Relaxed structures: P6/mmm ThNi2(10-11) on C2/m TaSb2(10-1)

7 cells of ThNi2(10-11) on 4 of TaSb2(10-1), with [10-1-2] along [111]; the film is strained by −1.7% and −4.5% in the plane and +5.2% along its normal. The learned potential PET-MAD placed the film on the substrate, for up to three pairs of terminations. DFT then relaxed up to 6 Å on each side of the interface, with the rest of the substrate held and the rest of the film rigid, and the same atoms of each slab alone.

The interface (70 Ni, 48 Sb, 24 Ta and 35 Th atoms), relaxed in r2SCAN+rVV10:
177
Lattice="3.6719 9.3698 0 -11.0156 9.3698 0 0 0 38.4" pbc="T T F"
Sb -1.836 2.496 7.429
Sb -9.179 11.866 7.429
Sb -5.508 11.866 7.429
Sb -1.836 11.866 7.429
Sb -5.506 6.29 7.926
Sb -1.834 6.29 7.926
Sb 1.838 6.29 7.926
Sb -5.506 15.659 7.926
Ta -3.674 4.343 8.856
Ta -0.002 4.343 8.856
Ta -7.346 13.713 8.856
Ta -3.674 13.713 8.856
Ta 0 1.392 9.408
Ta -7.344 10.762 9.408
Ta -3.672 10.762 9.408
Ta 0 10.762 9.408
Sb -9.175 8.525 9.706
Sb -5.503 8.525 9.706
Sb -1.832 8.525 9.706
Sb 1.84 8.525 9.706
Sb -1.837 3.135 10.727
Sb -9.18 12.505 10.727
Sb -5.509 12.505 10.727
Sb -1.837 12.505 10.727
Sb -3.673 5.812 11.295
Sb -0.001 5.812 11.295
Sb -7.345 15.182 11.295
Sb -3.673 15.182 11.295
Sb 0.001 0.313 12.026
Sb -7.343 9.683 12.026
Sb -3.671 9.683 12.026
Sb 0.001 9.683 12.026
Ta -5.508 7.598 12.616
Ta -1.836 7.598 12.616
Ta 1.836 7.598 12.616
Ta -5.508 16.968 12.616
Ta -1.854 4.585 13.29
Ta -9.199 13.956 13.265
Ta -5.492 13.978 13.271
Ta -1.812 13.96 13.306
Sb -0.035 2.467 13.839
Sb -7.329 11.895 13.758
Sb -3.668 11.89 13.815
Sb -0.001 11.841 13.909
Sb -0.024 6.396 14.538
Sb -7.329 6.403 14.581
Sb -3.678 6.421 14.59
Sb -7.335 15.759 14.555
Sb -9.166 9.053 15.12
Sb -5.503 9.074 15.098
Sb 1.838 9.014 15.175
Sb -1.865 9.069 15.151
Sb -9.214 12.978 16.023
Sb -1.826 3.629 16.163
Sb -5.511 13.046 16.153
Sb -1.816 12.991 16.211
Ta -7.347 10.859 16.322
Ta -3.679 10.843 16.418
Ta -0.082 1.405 16.536
Ta 0.06 10.8 16.592
Ta -0.129 7.838 17.025
Ta -7.293 7.968 17.054
Ta -3.789 7.952 17.121
Ta -7.204 17.211 17.062
Sb 1.849 5.875 17.706
Sb -1.915 5.931 17.953
Ni -3.62 3.848 18.096
Sb -5.508 5.906 18.128
Sb -9.053 9.89 18.287
Sb -5.601 10.083 18.276
Sb -5.328 15.395 18.317
Sb -1.974 9.732 18.402
Ni -1.654 2.327 18.51
Sb 1.839 9.176 18.457
Ni -0.705 7.727 19.618
Ni -7.704 15.921 19.637
Ni -4.157 9.242 20.048
Ni -3.541 14.803 20.035
Th -7.117 13.309 20.125
Ni -4.9 4.396 20.177
Ni -0.013 2.682 20.307
Th -3.378 12.146 20.327
Ni -2.334 3.955 20.365
Th 0.268 5.339 20.446
Th -7.017 8.21 20.511
Th 0.25 10.918 20.523
Ni -8.735 11.142 20.471
Th -3.332 6.753 20.611
Ni -6.039 10.812 20.707
Ni 1.375 7.911 20.77
Th -10.736 9.264 20.828
Ni -1.99 9.275 20.946
Ni -5.683 15.93 20.868
Ni -5.682 6.12 21.85
Ni -9.287 12.97 21.945
Ni -5.557 12.305 22.48
Ni -1.839 5.441 22.605
Ni -1.818 10.896 22.637
Ni 1.863 9.336 22.668
Ni -8.836 8.092 22.77
Th -0.746 2.83 23.012
Th -4.303 9.614 23.006
Th -4.454 14.839 23.045
Th -8.049 16.078 22.954
Th -4.345 4.138 23.052
Th -0.649 8.069 23.066
Th -7.925 10.809 23.123
Ni -6.416 7.886 23.336
Ni -7.369 13.601 23.313
Ni 0.557 5.267 23.427
Ni -3.823 6.881 23.413
Ni 0.345 10.85 23.538
Ni -3.431 12.3 23.47
Ni -10.642 9.411 23.626
Ni -2.721 2.933 25.234
Ni 0.951 6.949 25.234
Ni -2.721 8.287 25.234
Ni -6.393 9.626 25.234
Ni -10.065 10.965 25.234
Ni -2.721 13.642 25.234
Ni -6.393 14.98 25.234
Th -1.66 5.661 25.702
Th -5.332 7 25.702
Th -9.004 8.338 25.702
Th 2.012 9.677 25.702
Th -1.66 11.015 25.702
Th -5.332 12.354 25.702
Th -9.004 13.692 25.702
Ni -0.598 3.038 26.169
Ni -4.27 4.377 26.169
Ni -0.598 8.393 26.169
Ni -4.27 9.731 26.169
Ni -7.942 11.07 26.169
Ni -4.27 15.085 26.169
Ni -7.942 16.424 26.169
Ni 0.015 4.468 27.933
Ni -3.657 5.806 27.933
Ni -7.329 7.145 27.933
Ni 0.015 9.822 27.933
Ni -3.657 11.161 27.933
Ni -7.329 12.499 27.933
Ni -7.329 17.853 27.933
Th -2.597 3.155 28.287
Th 1.075 7.17 28.287
Th -2.597 8.509 28.287
Th -6.269 9.848 28.287
Th -9.941 11.186 28.287
Th -2.597 13.863 28.287
Th -6.269 15.202 28.287
Ni -1.558 5.845 28.997
Ni -5.229 7.184 28.997
Ni -8.901 8.522 28.997
Ni 2.114 9.861 28.997
Ni -1.558 11.199 28.997
Ni -5.23 12.538 28.997
Ni -8.901 13.876 28.997
Ni -0.839 2.13 30.569
Ni -0.839 7.484 30.569
Ni -4.511 8.822 30.569
Ni -8.183 10.161 30.569
Ni -0.839 12.838 30.569
Ni -4.511 14.177 30.569
Ni -8.183 15.515 30.569
Ni -2.261 3.92 31.006
Ni -5.932 5.259 31.006
Ni 1.411 7.936 31.006
Ni -2.261 9.274 31.006
Ni -5.932 10.613 31.006
Ni -9.604 11.951 31.006
Ni -5.932 15.967 31.006
Th 0.254 4.992 31.052
Th -3.418 6.33 31.052
Th -7.09 7.669 31.052
Th 0.254 10.346 31.052
Th -3.418 11.684 31.052
Th -7.09 13.023 31.052
Th -7.09 18.377 31.052

The strained slab of P6/mmm ThNi2(10-11) alone (70 Ni and 35 Th atoms), relaxed in r2SCAN+rVV10:
105
Lattice="3.6719 9.3698 0 -11.0156 9.3698 0 0 0 24" pbc="T T F"
Th 0.108 4.965 6.58
Th -3.563 6.302 6.582
Th -7.235 7.643 6.581
Th 0.109 10.319 6.581
Th -3.563 11.659 6.582
Th -7.236 12.997 6.581
Th -7.236 18.351 6.581
Ni -1.064 1.988 6.677
Ni -1.064 7.342 6.678
Ni -4.734 8.68 6.682
Ni -8.406 10.02 6.683
Ni -1.065 12.697 6.683
Ni -4.737 14.036 6.683
Ni -8.408 15.373 6.681
Ni -2.463 3.823 7.054
Ni 1.209 7.839 7.055
Ni -2.461 9.178 7.053
Ni -6.132 10.517 7.055
Ni -9.807 11.856 7.053
Ni -2.464 14.534 7.055
Ni -6.135 15.874 7.052
Ni -1.754 5.481 8.641
Ni -5.426 6.822 8.641
Ni -9.098 8.161 8.639
Ni 1.916 9.497 8.641
Ni -1.754 10.837 8.64
Ni -5.427 12.178 8.641
Ni -9.099 13.514 8.639
Th -0.72 2.762 9.343
Th -4.392 4.102 9.345
Th -0.721 8.116 9.343
Th -4.392 9.457 9.345
Th -8.064 10.795 9.345
Th -4.392 14.811 9.345
Th -8.064 16.149 9.344
Ni 0.322 5.448 9.785
Ni -3.35 6.786 9.785
Ni -7.023 8.126 9.785
Ni -10.694 9.464 9.784
Ni 0.321 10.802 9.785
Ni -3.35 12.141 9.784
Ni -7.024 13.48 9.785
Ni -2.728 2.911 11.534
Ni 0.943 6.927 11.534
Ni -2.728 8.265 11.534
Ni -6.4 9.604 11.534
Ni -10.072 10.943 11.534
Ni -2.728 13.62 11.534
Ni -6.4 14.958 11.534
Th -1.667 5.639 12.002
Th -5.339 6.978 12.002
Th -9.011 8.316 12.002
Th 2.005 9.655 12.002
Th -1.667 10.993 12.002
Th -5.339 12.332 12.002
Th -9.011 13.67 12.002
Ni -0.605 3.016 12.469
Ni -4.277 4.355 12.469
Ni -0.605 8.371 12.469
Ni -4.277 9.709 12.469
Ni -7.949 11.048 12.469
Ni -4.277 15.063 12.469
Ni -7.949 16.402 12.469
Ni 0.008 4.446 14.233
Ni -3.664 5.785 14.233
Ni -7.336 7.123 14.233
Ni 0.008 9.8 14.233
Ni -3.664 11.139 14.233
Ni -7.336 12.477 14.233
Ni -7.336 17.831 14.233
Th -2.604 3.133 14.587
Th 1.068 7.149 14.587
Th -2.604 8.487 14.587
Th -6.276 9.826 14.587
Th -9.948 11.164 14.587
Th -2.604 13.841 14.587
Th -6.276 15.18 14.587
Ni -1.565 5.823 15.297
Ni -5.237 7.162 15.297
Ni -8.909 8.5 15.297
Ni 2.107 9.839 15.297
Ni -1.565 11.177 15.297
Ni -5.237 12.516 15.297
Ni -8.909 13.854 15.297
Ni -0.847 2.108 16.869
Ni -0.846 7.462 16.869
Ni -4.518 8.801 16.869
Ni -8.19 10.139 16.869
Ni -0.846 12.816 16.869
Ni -4.518 14.155 16.869
Ni -8.19 15.493 16.869
Ni -2.268 3.898 17.305
Ni -5.94 5.237 17.305
Ni 1.404 7.914 17.305
Ni -2.268 9.252 17.305
Ni -5.94 10.591 17.305
Ni -9.612 11.93 17.305
Ni -5.94 15.945 17.305
Th 0.247 4.97 17.352
Th -3.425 6.308 17.352
Th -7.097 7.647 17.352
Th 0.247 10.324 17.352
Th -3.425 11.663 17.352
Th -7.097 13.001 17.352
Th -7.097 18.355 17.352
